Relaxed structures: Cu2PtC6N8H6

In Cu2PtC6N8H6, one Cu atom in 6 was replaced by Zn, Ag or Pb. All runs used one cell of 69 atoms, in which the atoms and the lattice relaxed.

Zn substituting for Cu in Cu2PtC6N8H6 (P-3m1), 1 in 6, spin-polarized, relaxed in r2SCAN+D3(BJ):
{"group": "R3", "cell": {"a": 13.537, "c": 17.008}, "sites": [["C", "9b", 0.0003, 0.4576, 0.3974], ["C", "9b", 0.0014, 0.2082, 0.2693], ["C", "9b", 0.0049, 0.4577, 0.074], ["C", "9b", 0.0068, 0.4635, 0.7289], ["C", "9b", 0.1214, 0.4518, 0.5916], ["C", "9b", 0.1306, 0.4541, 0.271], ["Cu", "3a", 0, 0, 0.1973], ["Cu", "3a", 0, 0, 0.5321], ["Cu", "9b", 0.0013, 0.6653, 0.4707], ["H", "9b", 0.0051, 0.933, 0.0541], ["H", "9b", 0.0052, 0.9335, 0.3889], ["H", "9b", 0.0095, 0.7088, 0.96], ["H", "9b", 0.0131, 0.9381, 0.7183], ["H", "9b", 0.0163, 0.7676, 0.2694], ["H", "9b", 0.0932, 0.7066, 0.2741], ["N", "3a", 0, 0, 0.0761], ["N", "3a", 0, 0, 0.4117], ["N", "3a", 0, 0, 0.7413], ["N", "9b", 0.0018, 0.1337, 0.2363], ["N", "9b", 0.0027, 0.5334, 0.1041], ["N", "9b", 0.0047, 0.5347, 0.4302], ["N", "9b", 0.0072, 0.5398, 0.76], ["N", "9b", 0.0115, 0.6506, 0.9235], ["N", "9b", 0.1352, 0.0022, 0.8995], ["N", "9b", 0.1386, 0.0131, 0.5726], ["Pt", "9b", 0.001, 0.3342, 0.0002], ["Zn", "3a", 0, 0, 0.859]]}

Ag substituting for Cu in Cu2PtC6N8H6 (P-3m1), 1 in 6, relaxed in rVV10:
{"group": "R3", "cell": {"a": 13.547, "c": 17.781}, "sites": [["Ag", "3a", 0, 0, 0.8436], ["C", "9b", 0.0007, 0.4643, 0.0699], ["C", "9b", 0.0057, 0.4582, 0.4004], ["C", "9b", 0.0068, 0.2095, 0.2728], ["C", "9b", 0.1144, 0.4465, 0.6044], ["C", "9b", 0.1208, 0.3358, 0.0686], ["C", "9b", 0.1317, 0.4554, 0.2707], ["Cu", "3a", 0, 0, 0.1959], ["Cu", "3a", 0, 0, 0.5268], ["Cu", "9b", 0.0012, 0.6751, 0.1397], ["H", "9b", 0.0007, 0.9307, 0.6956], ["H", "9b", 0.0117, 0.7427, 0.944], ["H", "9b", 0.0636, 0.6719, 0.2807], ["H", "9b", 0.07, 0.0698, 0.3884], ["H", "9b", 0.0701, 0.0699, 0.0571], ["H", "9b", 0.0814, 0.6725, 0.9456], ["N", "3a", 0, 0, 0.0789], ["N", "3a", 0, 0, 0.4103], ["N", "3a", 0, 0, 0.7176], ["N", "9b", 0.0029, 0.5397, 0.1029], ["N", "9b", 0.003, 0.5293, 0.7674], ["N", "9b", 0.0049, 0.1357, 0.2379], ["N", "9b", 0.011, 0.6716, 0.9238], ["N", "9b", 0.1365, 0.8024, 0.7653], ["N", "9b", 0.1388, 0.0091, 0.5682], ["N", "9b", 0.1488, 0.0014, 0.9016], ["Pt", "9b", 0.0081, 0.3341, 0.3373]]}
